Relaxed surfaces of LiPdIn2 (Fm-3m)

Miller indices refer to the conventional cell with roughly a = 6.6 Å. A slab's termination, or an adsorbate's site, needn't be the most stable one. Unless it was free, the lattice is the bulk crystal's, which may come from another functional.

A (110) slab (8 In, 4 Li and 4 Pd atoms), relaxed in RPBE:
16
Lattice="4.7527 0 0 0 6.7213 0 0 0 21.469" pbc="T T F"
Li 0 0 6.572
In 2.376 1.69 7.001
In 2.376 5.032 7.001
Pd 0 3.361 7.325
In 0 1.567 9.399
In 0 5.155 9.399
Li 2.376 3.361 9.563
Pd 2.376 0 9.835
Pd 0 3.361 11.634
Li 0 0 11.905
In 2.376 1.794 12.07
In 2.376 4.927 12.07
Pd 2.376 0 14.144
In 0 1.671 14.468
In 0 5.05 14.468
Li 2.376 3.361 14.897

A (110) slab with S added as an adsorbate (16 In, 8 Li, 8 Pd and 1 S atoms), relaxed in RPBE with the first 16 atoms held:
33
Lattice="4.7527 6.7213 0 -4.7527 6.7213 0 0 0 21.469" pbc="T T F"
Li 0 0 5.322
Li 0 6.721 5.322
In -2.376 5.032 5.751
In 2.376 5.032 5.751
In -2.376 8.411 5.751
In 2.376 8.411 5.751
Pd 0 3.361 6.075
Pd 0 10.082 6.075
In 0 1.567 8.149
In 0 5.155 8.149
In 0 8.288 8.149
In 0 11.876 8.149
Li -2.376 3.361 8.313
Li 2.376 3.361 8.313
Pd -2.376 6.721 8.585
Pd 2.376 6.721 8.585
Pd 0.008 10.08 10.373
Pd 0.008 3.363 10.46
Li 0.006 6.751 10.605
Li 0.007 13.411 10.603
In -2.398 4.905 10.799
In 2.412 4.904 10.796
In -2.342 8.539 10.798
In 2.356 8.539 10.796
Pd -2.365 6.723 12.841
Pd 2.384 6.722 12.837
In 0.007 1.518 12.976
In 0.011 5.197 12.977
In 0.01 8.47 13.212
In 0.004 11.69 13.209
Li 2.305 3.338 14.133
Li -2.292 3.368 14.123
S 0.006 3.358 14.811

A (110) slab with S added as an adsorbate (16 In, 8 Li, 8 Pd and 1 S atoms), relaxed in RPBE with the first 16 atoms held:
33
Lattice="4.7527 6.7213 0 -4.7527 6.7213 0 0 0 21.469" pbc="T T F"
Li 0 0 5.322
Li 0 6.721 5.322
In -2.376 5.032 5.751
In 2.376 5.032 5.751
In -2.376 8.411 5.751
In 2.376 8.411 5.751
Pd 0 3.361 6.075
Pd 0 10.082 6.075
In 0 1.567 8.149
In 0 5.155 8.149
In 0 8.288 8.149
In 0 11.876 8.149
Li -2.376 3.361 8.313
Li 2.376 3.361 8.313
Pd -2.376 6.721 8.585
Pd 2.376 6.721 8.585
Pd -0.038 3.332 10.355
Pd -0.038 10.111 10.355
Li 0.005 6.721 10.66
In 2.4 4.909 10.764
In -2.478 4.96 10.777
In -2.478 8.483 10.777
In 2.4 8.534 10.764
Li 4.627 6.721 11.828
Pd -1.684 6.721 12.823
Pd 1.781 6.721 12.756
In 0.072 4.52 12.996
In 0.072 8.922 12.996
Li 3.062 4.574 13.908
Li 3.062 8.869 13.908
In -3.344 4.856 14.018
In -3.344 8.586 14.018
S 3.971 6.721 14.181

A (110) slab (16 In, 8 Li and 8 Pd atoms), relaxed in RPBE with the first 16 atoms held:
32
Lattice="4.7527 6.7213 0 -4.7527 6.7213 0 0 0 21.469" pbc="T T F"
Li 0 0 5.322
Li 0 6.721 5.322
In -2.376 5.032 5.751
In 2.376 5.032 5.751
In -2.376 8.411 5.751
In 2.376 8.411 5.751
Pd 0 3.361 6.075
Pd 0 10.082 6.075
In 0 1.567 8.149
In 0 5.155 8.149
In 0 8.288 8.149
In 0 11.876 8.149
Li -2.376 3.361 8.313
Li 2.376 3.361 8.313
Pd -2.376 6.721 8.585
Pd 2.376 6.721 8.585
Pd 0.012 3.36 10.394
Pd 0.013 10.082 10.392
Li -4.739 6.722 10.64
Li 0.013 6.721 10.64
In -2.363 4.928 10.815
In 2.39 4.928 10.815
In -2.363 8.515 10.816
In 2.389 8.513 10.815
Pd -2.361 6.72 12.906
Pd 2.392 6.72 12.907
In 0.014 1.678 13.192
In 0.015 5.041 13.191
In 0.015 8.402 13.189
In 0.014 11.759 13.188
Li -2.362 3.361 13.668
Li -2.362 10.08 13.669
